Relaxed structures from a DFT study of Rh on Mo's site at the 1/2⟨111⟩ edge dislocation in Mo (Im-3m)

They can include metastable forms and reference structures, such as a clean host or a free molecule. Learned potentials proposed many of the starting structures, and made any amorphous part.

The defect in the dipole's cell (Mo608Rh), relaxed in PBEsol with the first 428 atoms held:
609
Lattice="39.4671 0 0 0.48 30.9928 -2.5555 0 0 7.6665" pbc="T T T"
Mo 0.737 15.525 -1.279
Mo 19.166 15.548 -1.276
Mo 3.352 15.666 -1.283
Mo 16.553 15.688 -1.271
Mo 5.978 15.79 -1.285
Mo 13.926 15.808 -1.269
Mo 8.623 15.868 -1.281
Mo 11.278 15.875 -1.274
Mo 19.305 20.083 -1.265
Mo 3.249 20.169 -1.292
Mo 16.651 20.191 -1.264
Mo 5.921 20.255 -1.288
Mo 8.605 20.305 -1.281
Mo 11.294 20.31 -1.274
Mo 13.979 20.27 -1.267
Mo 19.516 24.539 -1.283
Mo 3.116 24.606 -1.279
Mo 16.776 24.633 -1.279
Mo 5.853 24.684 -1.278
Mo 8.585 24.732 -1.278
Mo 11.314 24.739 -1.277
Mo 14.043 24.704 -1.277
Mo 39.632 28.833 -1.274
Mo 19.711 28.874 -1.284
Mo 2.982 28.958 -1.275
Mo 16.897 29.002 -1.282
Mo 5.782 29.067 -1.276
Mo 8.563 29.141 -1.276
Mo 14.105 29.103 -1.283
Mo 11.332 29.156 -1.281
Mo 7.921 9.15 -0.061
Mo 0.536 0.027 -0.001
Mo 17.433 0.123 -0.001
Mo 3.369 0.162 -0.002
Mo 6.193 0.287 -0.003
Mo 14.602 0.259 -0.001
Mo 8.998 0.365 -0.001
Mo 11.792 0.355 -0.001
Mo 26 4.092 0.002
Mo 28.751 4.053 -0.001
Mo 31.499 4.063 -0.003
Mo 34.255 4.121 -0.004
Mo 23.237 4.174 0.003
Mo 37.024 4.211 -0.005
Mo 0.342 4.321 -0.009
Mo 20.457 4.281 0.006
Mo 3.151 4.448 -0.015
Mo 17.654 4.41 0.012
Mo 6.005 4.602 -0.018
Mo 14.806 4.567 0.015
Mo 11.882 4.737 0
Mo 8.942 4.756 -0.001
Mo 26.061 8.509 -0.007
Mo 28.769 8.474 -0.003
Mo 31.477 8.481 0.001
Mo 34.185 8.527 0.005
Mo 23.36 8.578 -0.009
Mo 36.887 8.604 0.007
Mo 20.668 8.673 -0.008
Mo 39.581 8.703 0.005
Mo 2.783 8.817 0
Mo 17.996 8.785 -0.003
Mo 15.368 8.926 0.015
Mo 5.402 8.957 -0.021
Mo 10.372 9.237 0.008
Mo 23.472 13.054 -0.015
Mo 20.845 13.179 -0.012
Mo 39.395 13.207 0.009
Mo 2.541 13.349 0.006
Mo 18.233 13.32 -0.008
Mo 5.145 13.5 0.004
Mo 15.631 13.474 -0.004
Mo 7.76 13.626 0.002
Mo 13.021 13.609 -0.001
Mo 10.391 13.67 0
Mo 2.426 17.883 -0.013
Mo 18.353 17.864 0.012
Mo 5.066 17.995 -0.012
Mo 15.719 17.981 0.014
Mo 7.724 18.072 -0.007
Mo 10.396 18.096 0.002
Mo 13.065 18.064 0.01
Mo 2.286 22.367 -0.008
Mo 15.813 22.448 0.007
Mo 18.508 22.36 0.006
Mo 4.986 22.452 -0.007
Mo 7.693 22.509 -0.004
Mo 10.401 22.529 0.001
Mo 13.109 22.507 0.004
Mo 2.124 26.756 0.004
Mo 18.688 26.756 -0.007
Mo 4.898 26.854 0.002
Mo 7.657 26.924 0.001
Mo 10.407 26.95 0
Mo 13.156 26.926 -0.003
Mo 15.914 26.857 -0.004
Mo 24.531 30.783 -0.001
Mo 21.696 30.924 -0.001
Mo 38.594 30.931 -0.001
Mo 12.836 9.119 0.058
Mo 4.847 6.682 1.25
Mo 7.726 6.818 1.226
Mo 30.587 1.847 1.276
Mo 25.041 1.926 1.281
Mo 27.819 1.855 1.279
Mo 33.362 1.905 1.274
Mo 22.242 2.038 1.281
Mo 36.157 2.006 1.274
Mo 38.969 2.127 1.272
Mo 19.421 2.17 1.283
Mo 2.33 2.26 1.269
Mo 16.58 2.319 1.285
Mo 5.179 2.408 1.269
Mo 8.033 2.543 1.271
Mo 13.721 2.477 1.281
Mo 10.875 2.571 1.279
Mo 25.12 6.316 1.276
Mo 27.85 6.268 1.276
Mo 30.578 6.262 1.276
Mo 33.309 6.298 1.277
Mo 22.385 6.396 1.278
Mo 36.044 6.367 1.277
Mo 19.643 6.496 1.283
Mo 38.785 6.46 1.275
Mo 2.066 6.567 1.267
Mo 16.886 6.612 1.296
Mo 14.068 6.742 1.31
Mo 11.056 6.852 1.3
Mo 27.882 10.699 1.27
Mo 30.571 10.69 1.277
Mo 33.258 10.725 1.284
Mo 22.534 10.842 1.262
Mo 25.2 10.752 1.264
Mo 35.934 10.801 1.29
Mo 38.594 10.906 1.29
Mo 1.764 11.03 1.288
Mo 19.887 10.957 1.265
Mo 17.268 11.093 1.27
Mo 4.369 11.178 1.281
Mo 14.681 11.264 1.281
Mo 6.945 11.353 1.271
Mo 12.107 11.42 1.286
Mo 9.524 11.462 1.274
Mo 20.036 15.499 1.276
Mo 1.608 15.573 1.275
Mo 17.425 15.642 1.284
Mo 4.225 15.71 1.271
Mo 6.857 15.822 1.271
Mo 14.804 15.772 1.287
Mo 9.509 15.879 1.276
Mo 12.163 15.86 1.284
Mo 4.138 20.201 1.263
Mo 14.872 20.248 1.29
Mo 17.538 20.157 1.291
Mo 6.814 20.276 1.27
Mo 9.502 20.311 1.276
Mo 12.19 20.302 1.284
Mo 4.029 24.635 1.277
Mo 17.689 24.604 1.276
Mo 6.765 24.704 1.276
Mo 9.495 24.739 1.278
Mo 12.223 24.732 1.278
Mo 14.953 24.684 1.278
Mo 20.653 28.828 1.27
Mo 1.106 28.876 1.282
Mo 3.917 28.997 1.28
Mo 17.833 28.961 1.272
Mo 6.712 29.097 1.28
Mo 12.255 29.145 1.275
Mo 15.033 29.074 1.272
Mo 9.486 29.154 1.278
Mo 37.95 4.246 2.55
Mo 1.275 4.361 2.545
Mo 4.096 4.495 2.539
Mo 6.971 4.659 2.537
Mo 26.964 8.493 2.55
Mo 21.564 8.639 2.547
Mo 24.26 8.552 2.547
Mo 6.254 9.014 2.521
Mo 8.748 9.203 2.507
Mo 21.718 13.135 2.542
Mo 19.102 13.271 2.546
Mo 3.303 17.923 2.542
Mo 5.95 18.025 2.544
Mo 3.185 22.398 2.547
Mo 5.887 22.475 2.549
Mo 19.617 26.718 2.547
Mo 1.48 0.072 2.554
Mo 18.378 0.075 2.554
Mo 4.312 0.206 2.554
Mo 15.544 0.216 2.554
Mo 7.13 0.321 2.553
Mo 12.727 0.331 2.556
Mo 9.93 0.373 2.554
Mo 24.16 4.143 2.558
Mo 26.917 4.074 2.557
Mo 29.666 4.051 2.554
Mo 32.417 4.078 2.552
Mo 35.176 4.148 2.552
Mo 21.386 4.243 2.561
Mo 18.592 4.365 2.566
Mo 15.761 4.51 2.57
Mo 12.871 4.684 2.567
Mo 9.923 4.78 2.555
Mo 29.671 8.472 2.554
Mo 32.38 8.492 2.558
Mo 35.087 8.55 2.561
Mo 37.787 8.635 2.562
Mo 1.008 8.739 2.56
Mo 18.882 8.746 2.551
Mo 3.665 8.86 2.552
Mo 16.235 8.876 2.562
Mo 13.665 9.045 2.599
Mo 11.18 9.222 2.593
Mo 37.646 13.12 2.566
Mo 0.801 13.253 2.564
Mo 3.409 13.399 2.561
Mo 16.498 13.422 2.551
Mo 6.015 13.547 2.559
Mo 13.892 13.569 2.553
Mo 8.635 13.652 2.557
Mo 11.269 13.661 2.556
Mo 19.227 17.82 2.566
Mo 16.6 17.945 2.569
Mo 13.952 18.041 2.567
Mo 8.614 18.086 2.55
Mo 11.287 18.092 2.56
Mo 19.405 22.326 2.561
Mo 16.712 22.421 2.562
Mo 8.596 22.52 2.553
Mo 11.304 22.526 2.557
Mo 14.012 22.491 2.56
Mo 3.05 26.791 2.558
Mo 16.837 26.826 2.55
Mo 5.819 26.882 2.557
Mo 8.574 26.938 2.556
Mo 11.323 26.948 2.554
Mo 14.074 26.907 2.552
Mo 36.706 30.841 2.555
Mo 22.642 30.876 2.555
Mo 39.539 30.976 2.555
Mo 28.742 1.844 3.833
Mo 25.969 1.896 3.836
Mo 31.511 1.86 3.83
Mo 34.292 1.935 3.829
Mo 23.177 1.997 3.836
Mo 37.092 2.045 3.829
Mo 20.364 2.124 3.837
Mo 0.443 2.17 3.827
Mo 3.277 2.308 3.824
Mo 17.53 2.267 3.84
Mo 14.674 2.425 3.839
Mo 6.132 2.458 3.825
Mo 8.98 2.568 3.826
Mo 11.822 2.555 3.837
Mo 26.031 6.296 3.831
Mo 28.759 6.262 3.831
Mo 31.488 6.269 3.831
Mo 34.22 6.318 3.832
Mo 23.297 6.366 3.832
Mo 36.957 6.397 3.832
Mo 0.233 6.494 3.828
Mo 20.558 6.461 3.835
Mo 2.987 6.605 3.816
Mo 17.809 6.572 3.845
Mo 5.788 6.724 3.801
Mo 8.73 6.847 3.791
Mo 26.093 10.73 3.821
Mo 28.778 10.691 3.827
Mo 31.467 10.697 3.834
Mo 34.152 10.747 3.842
Mo 23.421 10.809 3.817
Mo 36.823 10.834 3.845
Mo 20.767 10.916 3.819
Mo 39.476 10.945 3.845
Mo 18.138 11.045 3.824
Mo 2.636 11.076 3.842
Mo 5.231 11.236 3.833
Mo 15.54 11.203 3.832
Mo 7.805 11.399 3.826
Mo 12.967 11.376 3.841
Mo 10.387 11.468 3.835
Mo 20.905 15.451 3.829
Mo 2.48 15.62 3.828
Mo 18.296 15.595 3.837
Mo 15.679 15.732 3.841
Mo 5.101 15.752 3.825
Mo 7.739 15.848 3.828
Mo 13.045 15.837 3.841
Mo 10.394 15.881 3.835
Mo 2.362 20.134 3.819
Mo 18.423 20.121 3.846
Mo 5.028 20.23 3.821
Mo 15.762 20.221 3.846
Mo 7.709 20.293 3.827
Mo 10.398 20.313 3.834
Mo 13.085 20.288 3.841
Mo 2.202 24.575 3.833
Mo 18.602 24.572 3.83
Mo 4.942 24.661 3.832
Mo 7.675 24.72 3.832
Mo 10.405 24.741 3.833
Mo 13.133 24.72 3.833
Mo 15.864 24.66 3.832
Mo 21.598 28.781 3.825
Mo 2.045 28.918 3.836
Mo 18.771 28.919 3.827
Mo 4.851 29.034 3.835
Mo 15.964 29.04 3.828
Mo 7.638 29.122 3.835
Mo 13.179 29.128 3.829
Mo 10.409 29.159 3.832
Mo 15.018 6.695 3.86
Mo 12.106 6.833 3.881
Mo 19.324 0.027 5.11
Mo 2.425 0.117 5.11
Mo 5.254 0.248 5.109
Mo 16.488 0.17 5.109
Mo 8.065 0.348 5.109
Mo 13.663 0.298 5.111
Mo 10.86 0.369 5.109
Mo 25.081 4.116 5.113
Mo 27.834 4.061 5.111
Mo 30.582 4.054 5.108
Mo 33.335 4.097 5.107
Mo 22.313 4.207 5.115
Mo 36.099 4.179 5.106
Mo 19.526 4.322 5.119
Mo 38.878 4.283 5.103
Mo 2.211 4.403 5.099
Mo 5.047 4.546 5.093
Mo 16.71 4.458 5.126
Mo 13.843 4.626 5.127
Mo 7.948 4.712 5.099
Mo 10.895 4.772 5.108
Mo 25.16 8.528 5.103
Mo 27.866 8.482 5.106
Mo 30.574 8.474 5.11
Mo 33.283 8.508 5.114
Mo 22.462 8.607 5.102
Mo 35.988 8.576 5.117
Mo 19.774 8.708 5.104
Mo 38.685 8.668 5.117
Mo 1.898 8.776 5.114
Mo 17.114 8.829 5.112
Mo 4.54 8.907 5.101
Mo 14.512 8.981 5.139
Mo 7.095 9.082 5.061
Mo 9.574 9.234 5.087
Mo 22.594 13.093 5.096
Mo 19.972 13.224 5.099
Mo 38.521 13.163 5.121
Mo 1.672 13.3 5.119
Mo 4.277 13.45 5.115
Mo 17.365 13.37 5.104
Mo 14.762 13.523 5.107
Mo 6.886 13.59 5.114
Mo 12.146 13.64 5.111
Mo 9.513 13.667 5.112
Mo 1.55 17.84 5.099
Mo 20.099 17.774 5.12
Mo 17.478 17.906 5.124
Mo 4.184 17.96 5.098
Mo 14.837 18.013 5.123
Mo 6.836 18.051 5.101
Mo 9.504 18.094 5.109
Mo 12.177 18.081 5.118
Mo 4.085 22.426 5.103
Mo 17.611 22.392 5.118
Mo 6.79 22.494 5.105
Mo 9.499 22.527 5.11
Mo 12.207 22.519 5.113
Mo 14.913 22.471 5.117
Mo 1.196 26.72 5.116
Mo 20.548 26.677 5.101
Mo 3.974 26.824 5.113
Mo 17.761 26.792 5.105
Mo 6.739 26.905 5.112
Mo 9.491 26.947 5.111
Mo 12.239 26.94 5.108
Mo 14.993 26.884 5.107
Mo 23.587 30.829 5.11
Mo 37.65 30.886 5.111
Mo 20.75 30.972 5.11
Mo 12.011 9.179 5.168
Mo 6.746 6.771 6.35
Mo 29.665 1.842 6.388
Mo 26.895 1.872 6.391
Mo 32.435 1.88 6.385
Mo 24.11 1.959 6.391
Mo 35.223 1.969 6.385
Mo 21.304 2.08 6.392
Mo 38.03 2.085 6.383
Mo 1.385 2.214 6.382
Mo 18.477 2.218 6.394
Mo 4.227 2.357 6.38
Mo 15.628 2.372 6.396
Mo 7.084 2.505 6.384
Mo 12.77 2.521 6.391
Mo 9.927 2.575 6.386
Mo 24.209 6.34 6.387
Mo 26.94 6.28 6.386
Mo 29.668 6.26 6.387
Mo 32.398 6.281 6.387
Mo 35.132 6.341 6.387
Mo 21.472 6.427 6.389
Mo 37.871 6.428 6.387
Mo 1.149 6.53 6.381
Mo 18.727 6.533 6.397
Mo 3.913 6.644 6.367
Mo 15.956 6.653 6.412
Mo 13.098 6.794 6.433
Mo 9.837 6.851 6.375
Mo 26.987 10.712 6.378
Mo 29.674 10.688 6.385
Mo 32.363 10.709 6.392
Mo 24.31 10.779 6.374
Mo 35.044 10.772 6.399
Mo 21.649 10.878 6.373
Mo 37.71 10.868 6.401
Mo 0.888 10.987 6.401
Mo 19.011 11 6.377
Mo 3.505 11.125 6.396
Mo 16.403 11.146 6.383
Mo 6.089 11.297 6.385
Mo 13.826 11.325 6.396
Mo 8.665 11.438 6.381
Mo 11.248 11.452 6.396
Mo 29.689 19.522 -1.267
Mo 27.121 19.646 -1.3
Mo 32.266 19.615 -1.283
Mo 24.546 19.811 -1.281
Mo 34.848 19.762 -1.272
Mo 37.442 19.924 -1.283
Mo 21.94 19.955 -1.272
Mo 0.598 20.057 -1.291
Mo 31.277 24.063 -1.269
Mo 27.887 24.179 -1.34
Mo 25.035 24.313 -1.31
Mo 22.259 24.427 -1.293
Mo 37.084 24.4 -1.258
Mo 39.84 24.51 -1.273
Mo 28.251 28.442 -1.286
Mo 31.083 28.416 -1.275
Mo 33.926 28.527 -1.273
Mo 25.393 28.584 -1.286
Mo 22.539 28.735 -1.287
Mo 36.789 28.692 -1.271
Mo 34.282 24.284 -1.23
Mo 28.938 21.79 -0.136
Mo 28.784 12.911 -0.007
Mo 31.457 12.917 0.003
Mo 26.12 12.962 -0.014
Mo 34.122 12.975 0.01
Mo 36.768 13.079 0.012
Mo 28.801 17.335 0.004
Mo 26.187 17.448 -0.001
Mo 31.44 17.351 -0.001
Mo 34.058 17.457 -0.006
Mo 23.581 17.585 0.001
Mo 36.666 17.599 -0.003
Mo 20.974 17.729 0.008
Mo 39.273 17.748 -0.009
Mo 26.44 21.977 -0.047
Mo 23.846 22.128 -0.011
Mo 36.416 22.141 0.009
Mo 21.194 22.251 0.001
Mo 39.068 22.265 -0.004
Mo 30.136 26.187 -0.008
Mo 27.181 26.334 -0.018
Mo 33.062 26.308 0.012
Mo 24.299 26.499 -0.022
Mo 35.971 26.506 0.019
Mo 21.478 26.636 -0.013
Mo 38.797 26.643 0.01
Mo 30.144 30.621 -0.002
Mo 27.349 30.67 -0.004
Mo 32.938 30.671 0.001
Mo 35.756 30.792 0
Mo 31.36 21.784 0.09
Mo 33.829 21.98 0.05
Mo 28.94 24.128 1.222
Mo 25.984 24.271 1.239
Mo 27.909 15.147 1.27
Mo 30.564 15.119 1.277
Mo 25.271 15.235 1.269
Mo 33.215 15.178 1.284
Mo 35.847 15.29 1.283
Mo 22.649 15.361 1.271
Mo 38.464 15.428 1.28
Mo 30.559 19.531 1.279
Mo 27.983 19.607 1.262
Mo 33.135 19.649 1.29
Mo 25.408 19.753 1.269
Mo 35.71 19.819 1.279
Mo 22.813 19.91 1.282
Mo 20.188 20.042 1.288
Mo 38.313 19.971 1.268
Mo 1.479 20.097 1.264
Mo 32.318 24.151 1.334
Mo 35.218 24.319 1.309
Mo 23.18 24.387 1.256
Mo 38.006 24.437 1.292
Mo 1.288 24.544 1.279
Mo 20.429 24.502 1.27
Mo 29.199 28.419 1.271
Mo 32.027 28.441 1.283
Mo 26.349 28.53 1.271
Mo 34.88 28.581 1.282
Mo 23.489 28.686 1.268
Mo 37.739 28.742 1.285
Mo 27.007 12.939 2.544
Mo 24.354 13.023 2.541
Mo 32.323 17.359 2.549
Mo 0.678 17.794 2.545
Mo 29.735 21.774 2.496
Mo 27.274 21.909 2.485
Mo 24.719 22.083 2.536
Mo 0.493 22.3 2.549
Mo 28.172 26.267 2.542
Mo 25.249 26.449 2.533
Mo 22.414 26.591 2.539
Mo 29.676 12.907 2.552
Mo 32.348 12.929 2.562
Mo 35.006 13.006 2.567
Mo 29.684 17.34 2.556
Mo 27.062 17.41 2.557
Mo 24.45 17.536 2.556
Mo 34.931 17.5 2.554
Mo 37.535 17.65 2.55
Mo 21.844 17.682 2.561
Mo 34.68 22.038 2.585
Mo 22.082 22.214 2.554
Mo 37.296 22.185 2.558
Mo 31.102 26.199 2.56
Mo 34.047 26.384 2.572
Mo 36.916 26.554 2.571
Mo 39.73 26.683 2.563
Mo 28.284 30.644 2.552
Mo 31.075 30.627 2.554
Mo 25.473 30.743 2.553
Mo 33.875 30.707 2.557
Mo 32.165 21.834 2.696
Mo 28.793 15.131 3.827
Mo 31.448 15.134 3.836
Mo 26.147 15.2 3.823
Mo 34.097 15.209 3.841
Mo 23.521 15.317 3.825
Mo 36.721 15.335 3.838
Mo 39.336 15.476 3.834
Mo 31.427 19.546 3.823
Mo 28.85 19.58 3.837
Mo 26.268 19.7 3.822
Mo 33.996 19.698 3.849
Mo 23.682 19.862 3.833
Mo 36.575 19.875 3.83
Mo 21.066 19.999 3.842
Mo 39.189 20.015 3.822
Mo 30.035 24.075 3.827
Mo 26.939 24.236 3.773
Mo 24.107 24.349 3.806
Mo 21.344 24.465 3.823
Mo 38.926 24.475 3.841
Mo 30.142 28.41 3.83
Mo 27.301 28.483 3.826
Mo 32.975 28.477 3.839
Mo 24.439 28.636 3.823
Mo 35.837 28.639 3.839
Mo 38.686 28.787 3.839
Mo 33.332 24.211 3.89
Mo 36.159 24.361 3.857
Mo 28.086 21.884 5.016
Mo 27.895 12.923 5.102
Mo 30.567 12.908 5.111
Mo 25.236 12.99 5.097
Mo 33.235 12.951 5.12
Mo 35.889 13.04 5.123
Mo 30.563 17.336 5.109
Mo 27.93 17.37 5.108
Mo 33.19 17.408 5.111
Mo 25.317 17.49 5.11
Mo 35.8 17.548 5.109
Mo 22.713 17.635 5.114
Mo 38.403 17.701 5.104
Rh 30.556 21.675 5.125
Mo 25.583 22.034 5.079
Mo 35.552 22.092 5.13
Mo 22.97 22.173 5.106
Mo 38.178 22.227 5.109
Mo 1.389 22.335 5.104
Mo 20.3 22.288 5.114
Mo 29.155 26.209 5.108
Mo 32.084 26.238 5.116
Mo 26.21 26.394 5.085
Mo 35.013 26.449 5.13
Mo 23.354 26.546 5.093
Mo 37.859 26.599 5.124
Mo 29.216 30.627 5.108
Mo 32.004 30.644 5.111
Mo 26.413 30.703 5.108
Mo 34.814 30.747 5.112
Mo 33.027 21.941 5.197
Mo 29.679 15.123 6.385
Mo 27.026 15.169 6.379
Mo 32.334 15.153 6.393
Mo 34.973 15.248 6.397
Mo 24.395 15.274 6.38
Mo 21.778 15.406 6.383
Mo 37.593 15.381 6.392
